Relaxed structures: Im-3m Na(100) on P-62m CaAgAs(10-10)

5 cells of Na(100) on 3 of CaAgAs(10-10), with [001] along [0001]; the film is strained by +3.0% and +1.9% in the plane and −2.8% along its normal. The learned potential PET-MAD placed the film on the substrate, for up to three pairs of terminations. DFT then relaxed up to 6 Å on each side of the interface, with the rest of the substrate held and the rest of the film rigid, and the same atoms of each slab alone.

The interface (Ag36As36Ca36Na30), relaxed in r2SCAN+rVV10:
138
Lattice="4.2642 0 0 0 21.5411 0 0 0 48" pbc="T T F"
As 0.001 0.005 6.682
As 0.001 7.186 6.682
As 0.001 14.366 6.682
Ca 4.263 2.899 6.77
Ca 4.263 10.079 6.77
Ca 4.263 17.259 6.77
Ag 2.132 5.588 6.938
Ag 2.132 12.768 6.938
Ag 2.132 19.948 6.938
Ag 2.127 0.902 8.231
Ag 2.127 8.082 8.231
Ag 2.127 15.263 8.231
As 2.132 3.571 8.684
As 2.132 10.751 8.684
As 2.132 17.932 8.684
Ca 4.263 5.732 9.283
Ca 4.263 12.912 9.283
Ca 4.263 20.093 9.283
Ca 4.263 2.072 10.326
Ca 4.263 9.253 10.326
Ca 4.263 16.433 10.326
As 2.131 7.178 10.848
As 2.131 14.358 10.848
As 2.131 21.539 10.848
Ag 2.132 4.486 11.336
Ag 2.132 11.667 11.336
Ag 2.132 18.847 11.336
Ag 2.132 1.798 12.887
As 0 3.59 12.887
Ca 0 6.562 12.887
Ag 2.132 8.979 12.887
As 0 10.771 12.887
Ca 0 13.742 12.887
Ag 2.132 16.159 12.887
As 0 17.951 12.887
Ca 0 20.922 12.887
Ag 2.132 4.486 14.439
Ag 2.132 11.667 14.439
Ag 2.132 18.847 14.439
As 2.132 0 14.96
As 2.132 7.18 14.96
As 2.132 14.361 14.96
Ca 0 2.104 15.461
Ca 0 9.285 15.461
Ca 0 16.465 15.461
Ca 0 5.695 16.532
Ca 0 12.875 16.532
Ca 0 20.055 16.532
As 2.132 3.59 17.033
As 2.132 10.771 17.033
As 2.132 17.951 17.033
Ag 2.132 0.896 17.554
Ag 2.132 8.076 17.554
Ag 2.132 15.257 17.554
As 0 0 19.106
Ca 0 2.971 19.106
Ag 2.132 5.388 19.106
As 0 7.18 19.106
Ca 0 10.152 19.106
Ag 2.132 12.569 19.106
As 0 14.361 19.106
Ca 0 17.332 19.106
Ag 2.132 19.749 19.106
Ag 2.132 0.896 20.658
Ag 2.132 8.076 20.658
Ag 2.132 15.257 20.658
As 2.132 3.59 21.179
As 2.132 10.771 21.179
As 2.132 17.951 21.179
Ca 0 5.695 21.679
Ca 0 12.875 21.679
Ca 0 20.055 21.679
Ca 0 2.104 22.751
Ca 0 9.285 22.751
Ca 0 16.465 22.751
As 2.132 0 23.251
As 2.132 7.18 23.251
As 2.132 14.361 23.251
Ag 2.132 4.486 23.772
Ag 2.132 11.667 23.772
Ag 2.132 18.847 23.772
Ag 2.128 1.783 25.344
As 4.261 3.576 25.312
Ca 0 6.54 25.294
Ag 2.135 8.981 25.293
As 0.003 10.782 25.287
Ca 0.001 13.741 25.298
Ag 2.129 16.167 25.312
As 4.26 17.964 25.316
Ca 4.26 20.929 25.337
Ag 2.14 11.647 26.832
Ag 2.128 4.464 26.854
Ag 2.123 18.826 26.885
As 2.132 7.168 27.326
As 2.134 14.343 27.357
As 2.123 21.535 27.441
Ca 0.006 9.299 27.837
Ca 4.254 2.129 27.933
Ca 4.253 16.459 27.873
Ca 4.259 5.701 28.926
Ca 0.018 12.804 28.89
Ca 4.25 19.953 28.951
As 2.143 10.764 29.435
As 2.122 3.678 29.473
As 2.111 17.917 29.511
Ag 2.135 8.058 29.868
Ag 2.103 15.149 29.964
Ag 2.109 0.983 30.06
Na 0.004 9.591 31.244
Na 4.221 16.789 31.226
Na 4.249 3.148 31.332
Na 2.272 12.586 31.698
Na 4.231 21.502 32.002
Na 2.107 6.11 32.16
Na 2.091 19.002 32.476
Na 1.953 15.154 33.356
Na 2.091 1.779 33.748
Na 2.066 9.941 33.914
Na 4.191 7.636 35.202
Na 4.184 12.633 35.205
Na 4.202 4.074 35.266
Na 4.138 17.118 35.319
Na 4.194 20.911 35.441
Na 2.047 1.718 37.478
Na 2.047 6.027 37.478
Na 2.047 10.335 37.478
Na 2.047 14.643 37.478
Na 2.047 18.951 37.478
Na 4.167 3.858 39.501
Na 4.167 8.166 39.501
Na 4.167 12.474 39.501
Na 4.167 16.782 39.501
Na 4.167 21.091 39.501
Na 2.035 1.708 41.532
Na 2.035 6.016 41.532
Na 2.035 10.324 41.532
Na 2.035 14.632 41.532
Na 2.035 18.941 41.532

The strained slab of Im-3m Na(100) alone (Na30), relaxed in r2SCAN+rVV10:
30
Lattice="4.2642 0 0 0 21.5411 0 0 0 24" pbc="T T F"
Na 4.162 3.829 6.816
Na 4.163 8.15 6.822
Na 4.165 12.449 6.819
Na 4.166 16.767 6.82
Na 4.157 21.062 6.818
Na 2.028 1.677 8.912
Na 2.029 5.981 8.907
Na 2.029 10.3 8.921
Na 2.033 14.606 8.908
Na 2.028 18.91 8.915
Na 4.162 3.83 10.955
Na 4.16 8.134 10.95
Na 4.163 12.453 10.957
Na 4.163 16.753 10.956
Na 4.161 21.064 10.954
Na 2.031 1.677 13.016
Na 2.031 5.985 13.016
Na 2.031 10.293 13.016
Na 2.031 14.601 13.016
Na 2.031 18.91 13.016
Na 4.151 3.816 15.039
Na 4.151 8.124 15.039
Na 4.151 12.432 15.039
Na 4.151 16.741 15.039
Na 4.151 21.049 15.039
Na 2.019 1.666 17.069
Na 2.019 5.974 17.069
Na 2.019 10.282 17.069
Na 2.019 14.591 17.069
Na 2.019 18.899 17.069

The interface (Ag36As36Ca36Na30), relaxed in r2SCAN+rVV10:
138
Lattice="4.2642 0 0 0 21.5411 0 0 0 48" pbc="T T F"
Ca 4.262 1.94 6.536
Ca 4.262 9.12 6.536
Ca 4.262 16.301 6.536
As 2.13 0.12 6.926
As 2.13 7.3 6.926
As 2.13 14.481 6.926
Ag 2.128 4.766 7.665
Ag 2.128 11.946 7.665
Ag 2.128 19.126 7.665
Ag 2.131 1.835 9.032
As 4.262 3.612 8.955
Ca 4.262 6.623 8.959
Ag 2.131 9.016 9.032
As 4.262 10.793 8.955
Ca 4.262 13.804 8.959
Ag 2.131 16.196 9.032
As 4.262 17.973 8.955
Ca 4.262 20.984 8.959
Ag 2.132 4.492 10.575
Ag 2.132 11.672 10.575
Ag 2.132 18.852 10.575
As 2.131 0.01 11.095
As 2.131 7.19 11.095
As 2.131 14.371 11.095
Ca 0 2.104 11.562
Ca 0 9.285 11.562
Ca 0 16.465 11.562
Ca 0 5.695 12.634
Ca 0 12.875 12.634
Ca 0 20.055 12.634
As 2.132 3.59 13.135
As 2.132 10.771 13.135
As 2.132 17.951 13.135
Ag 2.132 0.896 13.656
Ag 2.132 8.076 13.656
Ag 2.132 15.257 13.656
As 0 0 15.207
Ca 0 2.971 15.207
Ag 2.132 5.388 15.207
As 0 7.18 15.207
Ca 0 10.152 15.207
Ag 2.132 12.569 15.207
As 0 14.361 15.207
Ca 0 17.332 15.207
Ag 2.132 19.749 15.207
Ag 2.132 0.896 16.759
Ag 2.132 8.076 16.759
Ag 2.132 15.257 16.759
As 2.132 3.59 17.28
As 2.132 10.771 17.28
As 2.132 17.951 17.28
Ca 0 5.695 17.781
Ca 0 12.875 17.781
Ca 0 20.055 17.781
Ca 0 2.104 18.853
Ca 0 9.285 18.853
Ca 0 16.465 18.853
As 2.132 0 19.353
As 2.132 7.18 19.353
As 2.132 14.361 19.353
Ag 2.132 4.486 19.874
Ag 2.132 11.667 19.874
Ag 2.132 18.847 19.874
Ag 2.132 1.798 21.426
As 0 3.59 21.426
Ca 0 6.562 21.426
Ag 2.132 8.979 21.426
As 0 10.771 21.426
Ca 0 13.742 21.426
Ag 2.132 16.159 21.426
As 0 17.951 21.426
Ca 0 20.922 21.426
Ag 2.132 4.486 22.978
Ag 2.132 11.667 22.978
Ag 2.132 18.847 22.978
As 2.132 0 23.499
As 2.132 7.18 23.499
As 2.132 14.361 23.499
Ca 0 2.104 23.999
Ca 0 9.285 23.999
Ca 0 16.465 23.999
Ca 0 5.697 25.058
Ca 0 12.872 25.071
Ca 0 20.05 25.06
As 2.133 3.593 25.557
As 2.132 10.775 25.578
As 2.132 17.944 25.568
Ag 2.133 0.89 26.073
Ag 2.133 8.082 26.077
Ag 2.132 15.245 26.08
As 0.001 0.023 27.608
Ca 0.001 2.963 27.616
Ag 2.134 5.426 27.598
As 0.001 7.216 27.614
Ag 2.133 12.585 27.649
As 0.001 14.371 27.637
Ca 0.001 17.316 27.642
Ag 2.133 19.762 27.614
Ca 0.001 10.153 27.657
Ag 2.134 0.823 29.233
Ag 2.134 8.041 29.235
Ag 2.133 15.235 29.209
As 2.134 3.628 29.677
As 2.133 17.972 29.732
As 2.133 10.808 29.762
Ca 0.002 5.629 30.079
Ca 0.001 12.812 30.145
Ca 0.001 19.978 30.082
Na 0.003 2.036 30.888
Na 0.001 9.195 30.973
Na 0.001 16.372 30.98
Na 2.136 0.194 32.642
Na 2.137 3.913 32.656
Na 2.131 18.322 32.791
Na 2.135 7.3 32.862
Na 2.133 11.066 32.887
Na 2.135 14.572 33.05
Na 0.017 2.031 34.924
Na 0.002 5.298 35.192
Na 4.262 20.274 35.16
Na 0.005 8.886 35.393
Na 0.003 16.722 35.419
Na 0.005 12.753 35.501
Na 2.137 2 37.721
Na 2.137 6.309 37.721
Na 2.137 10.617 37.721
Na 2.137 14.925 37.721
Na 2.137 19.233 37.721
Na 4.257 4.14 39.743
Na 4.257 8.448 39.743
Na 4.257 12.756 39.743
Na 4.257 17.064 39.743
Na 4.257 21.372 39.743
Na 2.126 1.99 41.774
Na 2.126 6.298 41.774
Na 2.126 10.606 41.774
Na 2.126 14.914 41.774
Na 2.126 19.222 41.774

The interface (Ag36As36Ca36Na30), relaxed in r2SCAN+rVV10:
138
Lattice="4.2642 0 0 0 21.5411 0 0 0 50.4" pbc="T T F"
Ag 2.128 1.228 7.599
Ag 2.128 8.409 7.599
Ag 2.128 15.589 7.599
As 2.134 3.754 7.827
As 2.134 10.934 7.827
As 2.134 18.115 7.827
Ca 0.002 5.638 8.195
Ca 0.002 12.818 8.195
Ca 0.002 19.998 8.195
Ca 4.261 2.271 9.425
Ca 4.261 9.451 9.425
Ca 4.261 16.632 9.425
As 2.131 7.157 9.87
As 2.131 14.337 9.87
As 2.131 21.518 9.87
Ag 2.128 4.495 10.422
Ag 2.128 11.676 10.422
Ag 2.128 18.856 10.422
Ag 2.133 1.818 11.948
Ca 4.263 6.577 11.928
Ag 2.133 8.998 11.948
Ca 4.263 13.757 11.928
Ag 2.133 16.179 11.948
Ca 4.263 20.938 11.928
As 4.264 3.614 12.004
As 4.264 10.794 12.004
As 4.264 17.974 12.004
Ag 2.132 4.486 13.478
Ag 2.132 11.667 13.478
Ag 2.132 18.847 13.478
As 2.132 0 13.999
As 2.132 7.18 13.999
As 2.132 14.361 13.999
Ca 0 2.104 14.5
Ca 0 9.285 14.5
Ca 0 16.465 14.5
Ca 0 5.695 15.572
Ca 0 12.875 15.572
Ca 0 20.055 15.572
As 2.132 3.59 16.072
As 2.132 10.771 16.072
As 2.132 17.951 16.072
Ag 2.132 0.896 16.593
Ag 2.132 8.076 16.593
Ag 2.132 15.257 16.593
As 0 0 18.145
Ca 0 2.971 18.145
Ag 2.132 5.388 18.145
As 0 7.18 18.145
Ca 0 10.152 18.145
Ag 2.132 12.569 18.145
As 0 14.361 18.145
Ca 0 17.332 18.145
Ag 2.132 19.749 18.145
Ag 2.132 0.896 19.697
Ag 2.132 8.076 19.697
Ag 2.132 15.257 19.697
As 2.132 3.59 20.218
As 2.132 10.771 20.218
As 2.132 17.951 20.218
Ca 0 5.695 20.718
Ca 0 12.875 20.718
Ca 0 20.055 20.718
Ca 0 2.104 21.79
Ca 0 9.285 21.79
Ca 0 16.465 21.79
As 2.132 0 22.291
As 2.132 7.18 22.291
As 2.132 14.361 22.291
Ag 2.132 4.486 22.811
Ag 2.132 11.667 22.811
Ag 2.132 18.847 22.811
Ag 2.132 1.798 24.363
As 0 3.59 24.363
Ca 0 6.562 24.363
Ag 2.132 8.979 24.363
As 0 10.771 24.363
Ca 0 13.742 24.363
Ag 2.132 16.159 24.363
As 0 17.951 24.363
Ca 0 20.922 24.363
Ag 2.132 4.486 25.915
Ag 2.132 11.667 25.915
Ag 2.132 18.847 25.915
As 2.132 0.003 26.429
As 2.132 7.178 26.419
As 2.132 14.359 26.434
Ca 0 2.091 26.935
Ca 0 9.279 26.899
Ca 0 16.441 26.935
Ca 0 5.736 27.987
Ca 0 12.9 28.008
Ca 0 20.073 28.001
As 2.132 3.585 28.529
As 2.132 10.767 28.482
As 2.132 17.912 28.533
Ag 2.133 0.901 29.047
Ag 2.132 8.111 29.013
Ag 2.132 15.177 29.086
Ag 2.131 5.565 30.345
Ca 0 10.21 30.414
Ag 2.133 19.852 30.419
Ca 0.001 3.024 30.534
Ca 0 17.288 30.503
As 0.001 0.028 30.58
As 4.263 7.227 30.621
As 0 14.301 30.591
Ag 2.132 12.485 30.695
Na 2.132 8.341 32.42
Na 2.134 0.741 32.503
Na 2.132 14.936 32.49
Na 2.149 5.027 33.176
Na 2.133 18.719 33.222
Na 4.264 12.193 33.275
Na 0.013 2.89 34.8
Na 0.003 16.407 34.962
Na 0.004 20.688 35.113
Na 0.009 7.461 35.153
Na 2.141 10.175 36.291
Na 2.138 13.894 36.575
Na 2.142 5.209 36.901
Na 2.141 1.162 37.033
Na 2.138 18.409 37.001
Na 0.008 3.269 38.933
Na 0.008 7.577 38.933
Na 0.008 11.886 38.933
Na 0.008 16.194 38.933
Na 0.008 20.502 38.933
Na 2.128 1.1 40.955
Na 2.128 5.408 40.955
Na 2.128 9.717 40.955
Na 2.128 14.025 40.955
Na 2.128 18.333 40.955
Na 4.261 3.258 42.986
Na 4.261 7.567 42.986
Na 4.261 11.875 42.986
Na 4.261 16.183 42.986
Na 4.261 20.491 42.986
